Relaxed structures from a DFT study of CHCHCHCHCHCH adsorbed on Mo(110)

They can include metastable forms and reference structures, such as a clean host or a free molecule. Learned potentials proposed many of the starting structures, and made any amorphous part.

A slab (C6H6Mo64), relaxed in rev-vdW-DF2 with the first 32 atoms held:
76
Lattice="10.9074 0 0 -3.6358 10.2836 0 0 0 22.5" pbc="T T F"
Mo 0 0 6
Mo 2.727 0 6
Mo 5.454 0 6
Mo 8.181 0 6
Mo -0.909 2.571 6
Mo 1.818 2.571 6
Mo 4.545 2.571 6
Mo 7.272 2.571 6
Mo -1.818 5.142 6
Mo 0.909 5.142 6
Mo 3.636 5.142 6
Mo 6.363 5.142 6
Mo -2.727 7.713 6
Mo 0 7.713 6
Mo 2.727 7.713 6
Mo 5.454 7.713 6
Mo 0.909 1.285 8.226
Mo 3.636 1.285 8.226
Mo 6.363 1.285 8.226
Mo 9.089 1.285 8.226
Mo 0 3.856 8.226
Mo 2.727 3.856 8.226
Mo 5.454 3.856 8.226
Mo 8.181 3.856 8.226
Mo -0.909 6.427 8.226
Mo 1.818 6.427 8.226
Mo 4.545 6.427 8.226
Mo 7.272 6.427 8.226
Mo -1.818 8.998 8.226
Mo 0.909 8.998 8.226
Mo 3.636 8.998 8.226
Mo 6.363 8.998 8.226
Mo 5.471 0.016 10.426
Mo 6.363 5.143 10.45
Mo 9.08 5.128 10.435
Mo 2.742 7.743 10.441
Mo -3.631 10.27 10.448
Mo 8.191 0.003 10.47
Mo -0.906 2.561 10.47
Mo 1.814 2.57 10.475
Mo 4.529 2.579 10.477
Mo 7.268 2.568 10.459
Mo 0.922 5.137 10.495
Mo 3.644 5.162 10.451
Mo -2.715 7.704 10.478
Mo 0.017 7.702 10.48
Mo 5.465 7.711 10.463
Mo -0.902 10.275 10.479
Mo 3.704 1.232 12.596
Mo 6.344 1.25 12.596
Mo 9.066 1.268 12.579
Mo -0.096 3.832 12.618
Mo 8.159 3.844 12.592
Mo 5.448 3.851 12.617
Mo 4.589 6.419 12.595
Mo 7.262 6.417 12.618
Mo -1.853 9.014 12.649
Mo 3.664 8.979 12.575
Mo 6.377 8.993 12.609
Mo 0.971 1.298 12.658
Mo -0.989 6.402 12.679
Mo 1.85 6.397 12.675
Mo 0.903 8.955 12.656
Mo 2.793 3.828 12.752
C -0.513 8.11 14.133
C 1.171 2.982 14.155
C 0.769 6.023 14.529
H 1.136 1.94 14.627
C 0.77 7.505 14.554
C 1.998 5.271 14.808
H -0.193 5.514 14.784
C 2.04 3.832 14.909
H -1.084 8.649 14.923
H 1.371 7.992 15.341
H 2.766 5.799 15.383
H 2.726 3.403 15.649

A slab (C6H6Mo64), relaxed in rev-vdW-DF2 with the first 32 atoms held:
76
Lattice="10.9074 0 0 -3.6358 10.2836 0 0 0 22.5" pbc="T T F"
Mo 0 0 6
Mo 2.727 0 6
Mo 5.454 0 6
Mo 8.181 0 6
Mo -0.909 2.571 6
Mo 1.818 2.571 6
Mo 4.545 2.571 6
Mo 7.272 2.571 6
Mo -1.818 5.142 6
Mo 0.909 5.142 6
Mo 3.636 5.142 6
Mo 6.363 5.142 6
Mo -2.727 7.713 6
Mo 0 7.713 6
Mo 2.727 7.713 6
Mo 5.454 7.713 6
Mo 0.909 1.285 8.226
Mo 3.636 1.285 8.226
Mo 6.363 1.285 8.226
Mo 9.089 1.285 8.226
Mo 0 3.856 8.226
Mo 2.727 3.856 8.226
Mo 5.454 3.856 8.226
Mo 8.181 3.856 8.226
Mo -0.909 6.427 8.226
Mo 1.818 6.427 8.226
Mo 4.545 6.427 8.226
Mo 7.272 6.427 8.226
Mo -1.818 8.998 8.226
Mo 0.909 8.998 8.226
Mo 3.636 8.998 8.226
Mo 6.363 8.998 8.226
Mo 0.018 0.016 10.445
Mo 8.217 0.007 10.447
Mo 1.848 2.591 10.433
Mo 0.893 5.109 10.438
Mo 5.43 7.708 10.441
Mo 2.723 0.002 10.486
Mo -0.9 2.567 10.479
Mo 4.546 2.568 10.457
Mo 7.267 2.571 10.451
Mo 3.624 5.142 10.475
Mo 6.364 5.138 10.455
Mo 9.086 5.142 10.454
Mo 0.002 7.71 10.481
Mo 2.712 7.702 10.457
Mo 8.165 7.726 10.486
Mo 1.829 10.269 10.482
Mo 0.914 1.295 12.646
Mo 3.62 1.274 12.612
Mo 6.341 1.32 12.602
Mo 9.027 1.329 12.61
Mo 5.457 3.841 12.609
Mo 0.013 3.868 12.594
Mo 2.718 3.855 12.599
Mo 8.183 3.864 12.616
Mo -0.909 6.433 12.615
Mo 4.605 6.37 12.589
Mo 7.3 6.379 12.61
Mo -1.768 8.939 12.645
Mo 1.777 6.428 12.666
Mo 0.912 9.007 12.671
Mo 3.632 8.997 12.665
Mo 6.346 8.979 12.724
C 10.492 0.452 14.111
C 2.317 7.943 14.193
C 3.766 7.71 14.41
H 9.605 1.008 14.597
H 4.121 6.641 14.608
C 4.752 8.75 14.721
C 7.173 9.457 14.742
C 6.171 8.444 14.921
H 1.735 8.41 15.016
H -2.708 9.249 15.092
H 4.388 9.703 15.13
H 6.458 7.478 15.353

A slab (C6H6Mo64), relaxed in rev-vdW-DF2 with the first 32 atoms held:
76
Lattice="10.9074 0 0 -3.6358 10.2836 0 0 0 22.5" pbc="T T F"
Mo 0 0 6
Mo 2.727 0 6
Mo 5.454 0 6
Mo 8.181 0 6
Mo -0.909 2.571 6
Mo 1.818 2.571 6
Mo 4.545 2.571 6
Mo 7.272 2.571 6
Mo -1.818 5.142 6
Mo 0.909 5.142 6
Mo 3.636 5.142 6
Mo 6.363 5.142 6
Mo -2.727 7.713 6
Mo 0 7.713 6
Mo 2.727 7.713 6
Mo 5.454 7.713 6
Mo 0.909 1.285 8.226
Mo 3.636 1.285 8.226
Mo 6.363 1.285 8.226
Mo 9.089 1.285 8.226
Mo 0 3.856 8.226
Mo 2.727 3.856 8.226
Mo 5.454 3.856 8.226
Mo 8.181 3.856 8.226
Mo -0.909 6.427 8.226
Mo 1.818 6.427 8.226
Mo 4.545 6.427 8.226
Mo 7.272 6.427 8.226
Mo -1.818 8.998 8.226
Mo 0.909 8.998 8.226
Mo 3.636 8.998 8.226
Mo 6.363 8.998 8.226
Mo 2.736 0.02 10.441
Mo 6.348 5.126 10.433
Mo 0.911 5.172 10.438
Mo 0.011 7.749 10.44
Mo 4.531 10.254 10.435
Mo 7.27 2.542 10.468
Mo 1.796 2.579 10.486
Mo 4.537 2.568 10.462
Mo 9.994 2.559 10.464
Mo -1.806 5.146 10.476
Mo 3.639 5.138 10.452
Mo -2.712 7.707 10.493
Mo 2.735 7.704 10.46
Mo 5.466 7.701 10.482
Mo -3.631 10.281 10.505
Mo 1.83 10.282 10.467
Mo 3.603 1.259 12.585
Mo 6.377 1.266 12.592
Mo 8.066 3.832 12.551
Mo 2.763 3.852 12.614
Mo 5.414 3.851 12.601
Mo 1.84 6.412 12.571
Mo 4.54 6.421 12.62
Mo 0.929 8.987 12.577
Mo 3.647 9.003 12.606
Mo 9.14 1.23 12.699
Mo 0.912 1.311 12.658
Mo 0.009 3.882 12.691
Mo -0.884 6.415 12.691
Mo 7.205 6.399 12.695
Mo -1.822 8.96 12.679
Mo 6.337 9.007 12.66
C -0.525 2.321 14.22
C 7.719 8.106 14.165
C 9.558 3.559 14.328
H 8.435 3.392 14.519
C -2.018 5.963 14.486
C -0.93 4.957 14.647
C -1.921 7.44 14.588
H 7.853 5.559 14.684
H 7.147 8.619 14.97
H 0.056 1.996 15.103
H -0.141 5.145 15.385
H -1.31 7.885 15.388
